Relaxed structures from a DFT study of As on C's site at the intrinsic stacking fault on (111) in SiC (F-43m)

They can include metastable forms, forms that only their symmetry keeps from distorting, and reference structures, such as a clean host or a free molecule. Many lattices were held, and may come from another functional. Learned potentials proposed many of the starting structures, and made any amorphous part.

A periodic cell with the fault and a point defect at one site (1 As, 131 C and 132 Si atoms, charge +1), relaxed in r2SCAN:
264
Lattice="9.2362 -5.3325 0 0 10.6651 0 0 0 27.6685" pbc="T T T"
Si 4.62 -2.667 0.006
Si 7.699 -2.667 0.01
Si 0.001 0 0.006
Si 3.079 0 0.007
Si 6.159 -0.001 0.006
Si 1.54 2.666 0.006
Si 4.617 2.665 0.01
Si 7.696 2.666 0.006
Si 0.001 5.334 0.006
Si 3.079 5.334 0.006
Si 6.157 5.332 0.006
Si 1.54 8.001 0.01
C 4.619 -2.667 1.886
C 7.698 -2.667 1.888
C 0.001 0 1.887
C 3.079 0 1.887
C 6.159 0 1.886
C 1.54 2.666 1.887
C 4.618 2.666 1.889
C 7.697 2.666 1.886
C 0.001 5.333 1.886
C 3.08 5.333 1.886
C 6.158 5.332 1.886
C 1.54 8 1.888
Si 6.158 -3.555 2.514
Si 1.54 -0.888 2.515
Si 4.619 -0.889 2.513
Si 7.698 -0.889 2.514
Si 0.001 1.777 2.515
Si 3.079 1.777 2.515
Si 6.158 1.777 2.514
Si 1.54 4.444 2.513
Si 4.619 4.444 2.514
Si 7.698 4.444 2.513
Si 0.001 7.11 2.514
Si 3.08 7.11 2.514
C 6.158 -3.555 4.395
C 1.54 -0.889 4.396
C 4.618 -0.889 4.395
C 7.697 -0.889 4.395
C 0.001 1.777 4.396
C 3.079 1.777 4.396
C 6.158 1.777 4.395
C 1.54 4.444 4.395
C 4.618 4.444 4.395
C 7.697 4.444 4.395
C 0 7.11 4.395
C 3.079 7.11 4.395
Si 7.697 -4.444 5.02
Si 3.079 -1.778 5.02
Si 6.158 -1.778 5.02
Si 1.54 0.888 5.021
Si 4.618 0.889 5.02
Si 7.697 0.889 5.02
Si 0 3.555 5.02
Si 3.079 3.555 5.02
Si 6.158 3.555 5.02
Si 1.54 6.221 5.02
Si 4.619 6.221 5.02
Si 0 8.887 5.02
C 7.697 -4.444 6.904
C 3.079 -1.778 6.904
C 6.157 -1.778 6.904
C 1.539 0.888 6.905
C 4.618 0.889 6.904
C 7.697 0.889 6.903
C 0 3.555 6.904
C 3.079 3.555 6.904
C 6.158 3.555 6.904
C 1.539 6.221 6.904
C 4.618 6.221 6.903
C 0 8.887 6.904
Si 4.618 -2.667 7.525
Si 7.697 -2.666 7.526
Si 0 0 7.527
Si 3.079 0 7.527
Si 6.158 0 7.525
Si 1.539 2.666 7.527
Si 4.618 2.666 7.526
Si 7.697 2.666 7.525
Si 0 5.332 7.525
Si 3.079 5.332 7.525
Si 6.157 5.333 7.525
Si 1.539 7.998 7.526
C 7.696 -2.667 9.413
C 0 0 9.413
C 3.079 0 9.413
C 6.157 0 9.411
C 1.539 2.666 9.413
C 4.618 2.666 9.413
C 7.697 2.665 9.411
C -0.001 5.332 9.411
C 3.079 5.332 9.411
C 6.157 5.333 9.411
C 1.539 7.998 9.413
C 4.617 7.998 9.411
Si 6.156 -3.555 10.032
Si 1.539 -0.889 10.033
Si 4.619 -0.89 10.03
Si 7.696 -0.888 10.032
Si 0 1.777 10.033
Si 3.079 1.777 10.033
Si 6.158 1.778 10.032
Si 1.539 4.445 10.03
Si 4.619 4.444 10.032
Si 7.696 4.443 10.03
Si 0 7.108 10.032
Si 3.079 7.108 10.032
C 9.235 -3.555 11.923
C 4.62 -0.891 11.917
C 7.695 -0.888 11.92
C 3.079 1.778 11.923
C 6.159 1.778 11.92
C 9.235 1.775 11.92
C 1.539 4.446 11.917
C 4.619 4.445 11.92
C 7.694 4.442 11.917
C 3.079 7.107 11.92
C 6.155 7.11 11.92
C 1.539 9.774 11.923
Si 6.158 -1.779 12.546
Si 9.235 -1.772 12.538
Si 1.539 0.888 12.543
Si 4.623 0.885 12.538
Si 7.696 0.888 12.547
Si 3.079 3.561 12.539
Si 6.156 3.554 12.546
Si 9.23 3.551 12.538
Si 1.539 6.222 12.546
Si 4.618 6.221 12.547
Si 7.691 6.218 12.538
Si 3.083 8.883 12.538
C 6.158 -1.779 14.443
C 9.234 -1.766 14.43
C 1.539 0.888 14.449
C 4.629 0.884 14.43
C 7.696 0.888 14.444
C 9.226 3.547 14.43
C 3.08 3.566 14.43
C 6.156 3.554 14.443
C 1.539 6.222 14.443
C 4.617 6.221 14.444
C 7.685 6.216 14.43
C 3.087 8.879 14.43
Si 9.208 -3.54 15.024
Si 3.106 1.793 15.024
Si 1.539 9.743 15.024
Si 4.619 -0.89 15.064
Si 7.694 -0.886 15.068
Si 6.161 1.778 15.068
Si 9.234 1.773 15.068
Si 1.539 4.445 15.064
Si 4.62 4.446 15.068
Si 7.694 4.442 15.064
Si 3.079 7.106 15.068
Si 6.153 7.11 15.068
C 9.201 -3.536 16.914
C 3.113 1.797 16.914
C 1.539 9.735 16.914
C 4.62 -0.891 16.966
C 7.695 -0.888 16.967
C 6.159 1.777 16.967
C 9.235 1.775 16.967
C 1.539 4.446 16.966
C 4.619 4.445 16.967
C 7.694 4.442 16.966
C 3.079 7.107 16.967
C 6.155 7.11 16.967
Si 1.539 0.888 17.264
Si 6.161 -1.78 17.594
Si 4.629 0.882 17.587
Si 7.696 0.888 17.592
Si 9.225 3.548 17.587
Si -0.001 3.567 17.587
Si 3.079 3.567 17.587
Si 6.153 3.552 17.594
Si 1.539 6.225 17.594
Si 4.618 6.221 17.592
Si 7.685 6.214 17.586
Si 3.089 8.88 17.587
C 6.164 -1.782 19.487
C 9.207 -1.723 19.489
As 1.539 0.888 19.468
C 4.68 0.885 19.489
C 7.697 0.888 19.483
C 9.203 3.502 19.489
C 3.107 3.61 19.489
C 6.15 3.55 19.487
C 1.539 6.229 19.487
C 4.618 6.221 19.483
C 7.635 6.218 19.489
C 3.112 8.835 19.489
Si 7.693 -2.665 20.13
Si 6.199 -0.01 20.124
Si 9.223 0.041 20.124
Si 7.667 2.634 20.124
Si 4.621 2.668 20.13
Si 6.115 5.322 20.124
Si 3.091 5.373 20.125
Si 1.539 7.994 20.13
Si 4.647 7.967 20.124
Si 3.321 -0.141 20.224
Si 1.539 2.946 20.224
Si 8.993 5.192 20.224
C 4.627 -2.67 22.014
C 7.699 -2.668 22.012
C 6.165 -0.006 22.014
C 4.617 2.665 22.012
C 7.688 2.662 22.014
C 0.002 5.342 22.014
C 3.078 5.342 22.014
C 6.15 5.326 22.014
C 1.54 8 22.012
C 3.112 -0.02 22.064
C 1.54 2.704 22.064
C 9.203 5.313 22.064
Si 9.227 -3.55 22.657
Si 4.648 -0.906 22.686
Si 7.704 -0.889 22.65
Si 3.089 1.783 22.657
Si 6.155 1.771 22.65
Si 9.233 1.783 22.65
Si 4.611 4.444 22.65
Si 7.668 4.426 22.686
Si 1.54 4.477 22.686
Si 3.083 7.115 22.65
Si 6.161 7.103 22.65
Si 1.54 9.765 22.657
C 6.161 -3.558 24.531
C 1.54 -0.889 24.534
C 7.701 -0.89 24.531
C 0 1.777 24.534
C 3.079 1.777 24.534
C 6.155 1.775 24.531
C 4.615 4.442 24.531
C 0 7.113 24.531
C 3.08 7.113 24.531
C 4.631 -0.896 24.552
C 7.685 4.437 24.552
C 1.54 4.458 24.552
Si 3.081 -1.778 25.169
Si 6.167 -1.783 25.173
Si 1.54 0.888 25.165
Si 4.62 0.887 25.169
Si 7.697 0.888 25.162
Si 6.149 3.55 25.173
Si 0.001 3.557 25.169
Si 3.078 3.557 25.169
Si 9.234 3.554 25.169
Si 1.54 6.231 25.173
Si 4.619 6.221 25.162
Si 7.696 6.219 25.169
C 7.698 -4.444 27.046
C 3.08 -1.778 27.046
C 6.162 -1.78 27.049
C 1.54 0.889 27.044
C 4.619 0.888 27.046
C 7.698 0.889 27.042
C 0.001 3.555 27.046
C 3.079 3.555 27.046
C 6.154 3.552 27.049
C 1.54 6.226 27.049
C 4.619 6.221 27.042
C 0.001 8.888 27.046

A periodic cell with the fault and a point defect at one site (1 As, 131 C and 132 Si atoms, charge +1), relaxed in r2SCAN:
264
Lattice="9.2362 -5.3325 0 0 10.6651 0 0 0 27.6685" pbc="T T T"
Si 7.693 -2.664 0.006
Si 6.199 -0.009 -0.001
Si 9.224 0.041 -0.001
Si 7.667 2.635 -0.001
Si 4.622 2.669 0.006
Si 6.116 5.323 -0.001
Si 3.091 5.374 -0.001
Si 1.539 7.995 0.006
Si 4.647 7.967 -0.001
Si 3.325 -0.142 0.101
Si 1.539 2.95 0.1
Si 8.99 5.191 0.101
C 4.627 -2.67 1.889
C 7.698 -2.667 1.887
C 3.113 -0.019 1.94
C 6.165 -0.005 1.889
C 1.539 2.706 1.94
C 4.617 2.666 1.887
C 7.688 2.663 1.889
C 0.001 5.342 1.889
C 3.078 5.342 1.889
C 6.15 5.327 1.889
C 9.202 5.313 1.94
C 1.539 8.001 1.887
Si 9.226 -3.549 2.532
Si 7.703 -0.888 2.525
Si 3.089 1.783 2.532
Si 6.155 1.772 2.525
Si 9.232 1.783 2.525
Si 4.611 4.445 2.525
Si 3.083 7.116 2.525
Si 6.16 7.104 2.525
Si 1.539 9.765 2.532
Si 4.648 -0.906 2.561
Si 7.667 4.427 2.561
Si 1.539 4.478 2.561
C 6.16 -3.557 4.405
C 1.539 -0.889 4.408
C 4.63 -0.895 4.426
C 7.7 -0.89 4.405
C 0 1.778 4.408
C 3.079 1.778 4.408
C 6.155 1.775 4.405
C 4.615 4.443 4.405
C 7.685 4.437 4.426
C 1.539 4.458 4.426
C -0.001 7.114 4.405
C 3.079 7.114 4.405
Si 3.081 -1.778 5.043
Si 6.166 -1.782 5.047
Si 1.539 0.889 5.039
Si 4.62 0.887 5.043
Si 7.697 0.889 5.037
Si 0.001 3.557 5.043
Si 3.078 3.557 5.043
Si 6.149 3.55 5.047
Si 9.234 3.555 5.043
Si 1.539 6.232 5.047
Si 4.618 6.222 5.036
Si 7.695 6.22 5.043
C 7.697 -4.444 6.92
C 3.079 -1.777 6.92
C 6.162 -1.78 6.922
C 1.54 0.889 6.917
C 4.618 0.889 6.92
C 7.697 0.889 6.916
C 0 3.555 6.92
C 3.079 3.555 6.92
C 6.154 3.553 6.922
C 1.539 6.226 6.922
C 4.618 6.222 6.916
C 0 8.888 6.92
Si 4.619 -2.667 7.548
Si 0 0 7.548
Si 3.079 0 7.548
Si 6.159 -0.001 7.548
Si 1.539 2.666 7.548
Si 7.696 2.666 7.548
Si 0 5.334 7.548
Si 3.079 5.334 7.548
Si 6.157 5.332 7.548
Si 7.699 -2.667 7.551
Si 4.616 2.666 7.552
Si 1.54 8.001 7.552
C 4.619 -2.666 9.427
C 7.698 -2.667 9.429
C 0 0 9.428
C 3.079 0 9.428
C 6.158 0 9.427
C 1.539 2.666 9.428
C 4.617 2.666 9.43
C 7.697 2.666 9.427
C 0 5.333 9.427
C 3.079 5.333 9.427
C 6.157 5.332 9.427
C 1.539 8 9.43
Si 6.158 -3.555 10.055
Si 1.54 -0.888 10.055
Si 4.618 -0.889 10.054
Si 7.697 -0.889 10.055
Si 0.001 1.777 10.055
Si 3.078 1.778 10.055
Si 6.157 1.777 10.055
Si 1.539 4.444 10.054
Si 4.618 4.444 10.055
Si 7.697 4.444 10.054
Si 0 7.11 10.055
Si 3.079 7.111 10.055
C 6.157 -3.555 11.935
C 1.54 -0.888 11.936
C 4.618 -0.889 11.935
C 7.697 -0.889 11.936
C 0.001 1.777 11.936
C 3.079 1.777 11.936
C 6.158 1.777 11.936
C 1.539 4.444 11.936
C 4.618 4.444 11.936
C 7.697 4.444 11.936
C 0 7.11 11.936
C 3.079 7.11 11.936
Si 7.697 -4.444 12.565
Si 3.079 -1.777 12.565
Si 6.158 -1.778 12.565
Si 1.54 0.889 12.566
Si 4.618 0.889 12.565
Si 7.697 0.889 12.565
Si 0 3.555 12.565
Si 3.079 3.555 12.565
Si 6.157 3.555 12.565
Si 1.54 6.222 12.565
Si 4.618 6.221 12.565
Si 0 8.888 12.565
C 7.697 -4.444 14.453
C 3.079 -1.778 14.453
C 6.158 -1.777 14.453
C 1.539 0.889 14.454
C 4.618 0.889 14.453
C 7.697 0.889 14.453
C 0 3.555 14.453
C 3.079 3.555 14.453
C 6.157 3.555 14.453
C 1.539 6.222 14.453
C 4.618 6.221 14.453
C 0 8.888 14.453
Si 6.157 -3.555 15.079
Si 1.539 -0.889 15.079
Si 4.618 -0.888 15.078
Si 7.697 -0.888 15.079
Si 0 1.778 15.079
Si 3.079 1.778 15.079
Si 6.158 1.778 15.079
Si 1.539 4.444 15.078
Si 4.618 4.444 15.079
Si 7.697 4.444 15.078
Si 0 7.11 15.079
Si 3.079 7.11 15.079
C 6.157 -3.554 16.97
C 1.539 -0.889 16.969
C 4.617 -0.888 16.967
C 7.696 -0.888 16.97
C 0 1.778 16.969
C 3.079 1.778 16.969
C 6.158 1.778 16.97
C 1.539 4.443 16.967
C 4.619 4.444 16.97
C 7.698 4.445 16.967
C 0 7.11 16.97
C 3.079 7.11 16.97
Si 7.696 -4.443 17.587
Si 3.079 -1.778 17.587
Si 6.155 -1.776 17.587
Si 1.539 0.889 17.587
Si 4.619 0.889 17.588
Si 7.697 0.889 17.59
Si 0 3.556 17.587
Si 3.079 3.556 17.588
Si 6.16 3.557 17.587
Si 1.539 6.219 17.587
Si 4.618 6.222 17.59
Si 0 8.887 17.588
C 7.695 -4.442 19.475
C 6.152 -1.774 19.474
C 9.234 -1.777 19.475
C 1.539 0.889 19.475
C 4.619 0.891 19.475
C 7.697 0.889 19.48
C 3.08 3.556 19.475
C 6.163 3.559 19.474
C 1.539 6.215 19.474
C 4.618 6.222 19.48
C 0 8.886 19.475
C 3.078 8.886 19.475
Si 4.616 -2.666 20.099
Si 7.689 -2.662 20.087
Si 3.08 -0.001 20.09
Si 6.156 0.002 20.099
Si 9.235 -0.001 20.099
Si 1.539 2.669 20.09
Si 4.625 2.671 20.087
Si 7.698 2.667 20.099
Si 3.079 5.332 20.099
Si 6.158 5.334 20.099
Si 9.234 5.332 20.09
Si 1.539 7.991 20.087
C 7.68 -2.657 21.972
C 3.08 0 21.982
C 6.155 0.003 21.993
C 9.235 -0.003 21.993
C 1.539 2.668 21.982
C 4.634 2.676 21.972
C 7.7 2.667 21.993
C 3.08 5.33 21.993
C 6.159 5.336 21.993
C 9.235 5.332 21.982
C 1.539 7.98 21.972
C 4.614 7.999 21.993
Si 6.153 -3.552 22.612
Si 9.212 -3.541 22.569
Si 4.618 -0.889 22.612
Si 7.692 -0.886 22.612
Si 3.103 1.792 22.569
Si 6.162 1.78 22.612
Si 1.539 4.445 22.612
Si 4.622 4.447 22.612
Si 7.696 4.444 22.612
Si 0 7.106 22.612
Si 3.079 7.106 22.612
Si 1.539 9.749 22.569
C 6.155 -3.553 24.508
C 9.202 -3.535 24.454
C 4.62 -0.89 24.509
C 7.694 -0.888 24.508
C 3.112 1.797 24.454
C 6.159 1.78 24.508
C 1.539 4.447 24.51
C 4.62 4.445 24.508
C 7.694 4.443 24.51
C 0 7.108 24.508
C 3.078 7.108 24.508
C 1.539 9.738 24.454
Si 1.539 0.889 24.827
Si 3.09 -1.784 25.129
Si 6.16 -1.779 25.138
Si 4.63 0.883 25.129
Si 7.697 0.889 25.134
Si 9.225 3.549 25.129
Si -0.001 3.569 25.129
Si 3.079 3.569 25.129
Si 6.154 3.554 25.138
Si 1.539 6.225 25.138
Si 4.618 6.222 25.133
Si 7.685 6.215 25.129
C 6.164 -1.781 27.032
C 9.208 -1.723 27.033
As 1.54 0.889 27.025
C 4.68 0.887 27.033
C 7.697 0.889 27.027
C 9.203 3.503 27.033
C 3.107 3.61 27.033
C 6.15 3.551 27.033
C 1.539 6.23 27.032
C 4.618 6.221 27.027
C 7.635 6.219 27.033
C 3.112 8.836 27.033

A periodic cell with the fault and a point defect at one site (1 As, 131 C and 132 Si atoms, charge +1), relaxed in r2SCAN:
264
Lattice="9.2362 -5.3325 0 0 10.6651 0 0 0 27.6685" pbc="T T T"
C 4.626 -2.671 1.878
C 7.668 -2.611 1.879
As 0 0 1.872
C 3.141 -0.003 1.879
C 6.158 0 1.873
C 7.664 2.614 1.879
C 1.569 2.721 1.879
C 4.611 2.662 1.878
C 0 5.341 1.879
C 3.079 5.333 1.873
C 6.095 5.33 1.879
C 1.573 7.946 1.879
Si 6.154 -3.553 2.521
Si 4.661 -0.899 2.514
Si 7.685 -0.847 2.514
Si 6.128 1.746 2.514
Si 3.082 1.78 2.521
Si 4.576 4.434 2.514
Si 1.552 4.485 2.514
Si 0 7.106 2.521
Si 3.109 7.078 2.514
Si 1.786 -1.031 2.615
Si 0 2.062 2.615
Si 7.451 4.302 2.615
C 6.159 -3.556 4.401
C 4.626 -0.895 4.403
C 7.698 -0.879 4.403
C 3.077 1.777 4.401
C 6.149 1.774 4.403
C 4.61 4.438 4.403
C 1.538 4.453 4.403
C 0 7.112 4.401
C 3.088 7.106 4.403
C 1.573 -0.908 4.454
C 0 1.816 4.454
C 7.663 4.424 4.454
Si 7.687 -4.438 5.046
Si 6.164 -1.777 5.039
Si 1.549 0.894 5.046
Si 4.615 0.882 5.039
Si 7.693 0.894 5.039
Si 3.072 3.556 5.039
Si 1.543 6.227 5.039
Si 4.621 6.215 5.039
Si 0 8.876 5.046
Si 3.109 -1.795 5.075
Si 6.128 3.538 5.075
Si 0 3.589 5.075
C 7.697 -4.444 6.922
C 3.091 -1.785 6.94
C 6.161 -1.779 6.918
C 1.539 0.889 6.922
C 4.615 0.886 6.919
C 7.696 0.892 6.919
C 6.145 3.548 6.94
C 0 3.569 6.94
C 3.075 3.554 6.919
C 1.54 6.225 6.919
C 4.621 6.219 6.919
C 0 8.887 6.922
Si 4.627 -2.672 7.561
Si 7.697 -2.664 7.556
Si 0 0 7.552
Si 3.08 -0.002 7.556
Si 6.158 0 7.55
Si 1.538 2.668 7.556
Si 4.609 2.661 7.561
Si 7.695 2.666 7.556
Si 0 5.343 7.561
Si 3.079 5.332 7.55
Si 6.156 5.331 7.556
Si 1.542 7.998 7.556
C 4.622 -2.669 9.436
C 7.697 -2.667 9.433
C 0 0 9.43
C 3.079 0 9.433
C 6.158 0 9.429
C 1.539 2.666 9.433
C 4.614 2.664 9.436
C 7.697 2.666 9.433
C 0 5.337 9.436
C 3.079 5.332 9.429
C 6.158 5.332 9.433
C 1.54 7.999 9.433
Si 6.159 -3.556 10.064
Si 1.539 -0.889 10.061
Si 4.619 -0.89 10.061
Si 7.697 -0.888 10.061
Si 0 1.777 10.061
Si 3.077 1.776 10.064
Si 6.157 1.777 10.061
Si 1.54 4.445 10.061
Si 4.617 4.443 10.061
Si 7.697 4.444 10.061
Si 0 7.112 10.064
Si 3.08 7.109 10.061
C 6.159 -3.556 11.942
C 1.54 -0.889 11.94
C 4.619 -0.889 11.94
C 7.697 -0.889 11.939
C 0.001 1.777 11.94
C 3.078 1.777 11.942
C 6.158 1.777 11.939
C 1.54 4.443 11.939
C 4.618 4.443 11.939
C 7.698 4.443 11.94
C 0.001 7.111 11.942
C 3.079 7.109 11.939
Si 7.698 -4.444 12.573
Si 3.079 -1.778 12.571
Si 6.158 -1.778 12.572
Si 1.54 0.888 12.573
Si 4.619 0.888 12.572
Si 7.697 0.888 12.572
Si 0.001 3.555 12.571
Si 3.079 3.555 12.572
Si 6.158 3.555 12.571
Si 1.54 6.221 12.572
Si 4.619 6.221 12.572
Si 0.001 8.887 12.573
C 7.698 -4.444 14.458
C 3.08 -1.778 14.457
C 6.158 -1.778 14.458
C 1.54 0.888 14.458
C 4.619 0.888 14.458
C 7.698 0.888 14.457
C 0.001 3.554 14.457
C 3.08 3.554 14.458
C 6.158 3.554 14.457
C 1.54 6.221 14.458
C 4.619 6.221 14.458
C 0.001 8.887 14.458
Si 6.158 -3.556 15.086
Si 1.54 -0.889 15.086
Si 4.619 -0.889 15.086
Si 7.698 -0.889 15.086
Si 0.001 1.777 15.086
Si 3.08 1.777 15.086
Si 6.159 1.777 15.086
Si 1.54 4.443 15.086
Si 4.619 4.443 15.086
Si 7.698 4.443 15.086
Si 0.001 7.109 15.086
Si 3.08 7.109 15.086
C 6.158 -3.555 16.974
C 1.54 -0.889 16.974
C 4.619 -0.889 16.974
C 7.698 -0.89 16.974
C 0.001 1.777 16.974
C 3.08 1.777 16.975
C 6.159 1.777 16.974
C 1.541 4.443 16.974
C 4.619 4.443 16.974
C 7.698 4.443 16.974
C 0.001 7.109 16.975
C 3.08 7.11 16.974
Si 7.698 -4.444 17.596
Si 3.079 -1.778 17.595
Si 6.158 -1.778 17.596
Si 1.541 0.888 17.596
Si 4.62 0.888 17.596
Si 7.698 0.888 17.596
Si 0.001 3.554 17.595
Si 3.08 3.555 17.596
Si 6.159 3.555 17.595
Si 1.541 6.22 17.596
Si 4.619 6.221 17.596
Si 0.001 8.887 17.596
C 7.698 -4.444 19.481
C 3.079 -1.777 19.48
C 6.158 -1.777 19.482
C 1.541 0.888 19.481
C 4.62 0.889 19.482
C 7.698 0.887 19.482
C 0.001 3.553 19.48
C 3.081 3.555 19.482
C 6.16 3.555 19.48
C 1.54 6.22 19.482
C 4.618 6.221 19.482
C 0.001 8.887 19.481
Si 4.617 -2.665 20.101
Si 7.697 -2.666 20.101
Si 0.001 0 20.101
Si 3.081 0 20.101
Si 6.159 0 20.105
Si 1.541 2.666 20.101
Si 4.622 2.667 20.101
Si 7.698 2.665 20.101
Si 0.001 5.329 20.101
Si 3.08 5.332 20.105
Si 6.158 5.333 20.101
Si 1.541 7.998 20.101
C 4.614 -2.663 21.989
C 7.696 -2.666 21.99
C 0.001 0 21.99
C 3.081 0.001 21.99
C 6.159 0 21.995
C 1.542 2.666 21.99
C 4.625 2.669 21.989
C 7.699 2.664 21.99
C 0.001 5.326 21.989
C 3.08 5.332 21.995
C 6.157 5.334 21.99
C 1.54 7.997 21.99
Si 6.151 -3.551 22.602
Si 1.542 -0.89 22.605
Si 4.618 -0.888 22.614
Si 7.697 -0.891 22.614
Si 0.001 1.779 22.605
Si 3.087 1.782 22.602
Si 6.16 1.777 22.614
Si 1.541 4.442 22.614
Si 4.62 4.445 22.614
Si 7.696 4.442 22.605
Si 0.001 7.101 22.602
Si 3.078 7.11 22.614
C 6.142 -3.546 24.487
C 1.542 -0.89 24.497
C 4.617 -0.886 24.508
C 7.696 -0.892 24.508
C 0.001 1.779 24.497
C 3.095 1.787 24.487
C 6.161 1.778 24.508
C 1.541 4.441 24.508
C 4.621 4.446 24.508
C 7.696 4.443 24.497
C 0.001 7.092 24.487
C 3.076 7.11 24.508
Si 7.674 -4.43 25.084
Si 3.08 -1.778 25.127
Si 6.154 -1.775 25.127
Si 1.564 0.903 25.084
Si 4.623 0.891 25.127
Si 7.698 0.884 25.127
Si 0.001 3.556 25.127
Si 3.083 3.557 25.127
Si 6.158 3.554 25.127
Si 1.54 6.217 25.127
Si 4.615 6.223 25.127
Si 0.001 8.86 25.084
C 7.664 -4.425 26.97
C 3.081 -1.779 27.025
C 6.155 -1.777 27.023
C 1.573 0.908 26.969
C 4.621 0.891 27.023
C 7.698 0.886 27.023
C 0.001 3.557 27.025
C 3.082 3.556 27.023
C 6.156 3.554 27.025
C 1.539 6.218 27.023
C 4.616 6.223 27.023
C 0 8.849 26.969
Si 0.001 0 27.343
Si 7.697 -2.653 27.643
Si 3.091 -0.006 27.644
Si 6.158 0 27.649
Si 1.54 2.679 27.644
Si 7.686 2.659 27.643
Si 3.079 5.332 27.649
Si 6.146 5.326 27.644
Si 1.551 7.992 27.643
Si 4.622 -2.668 27.653
Si 4.615 2.665 27.653
Si 0 5.336 27.653
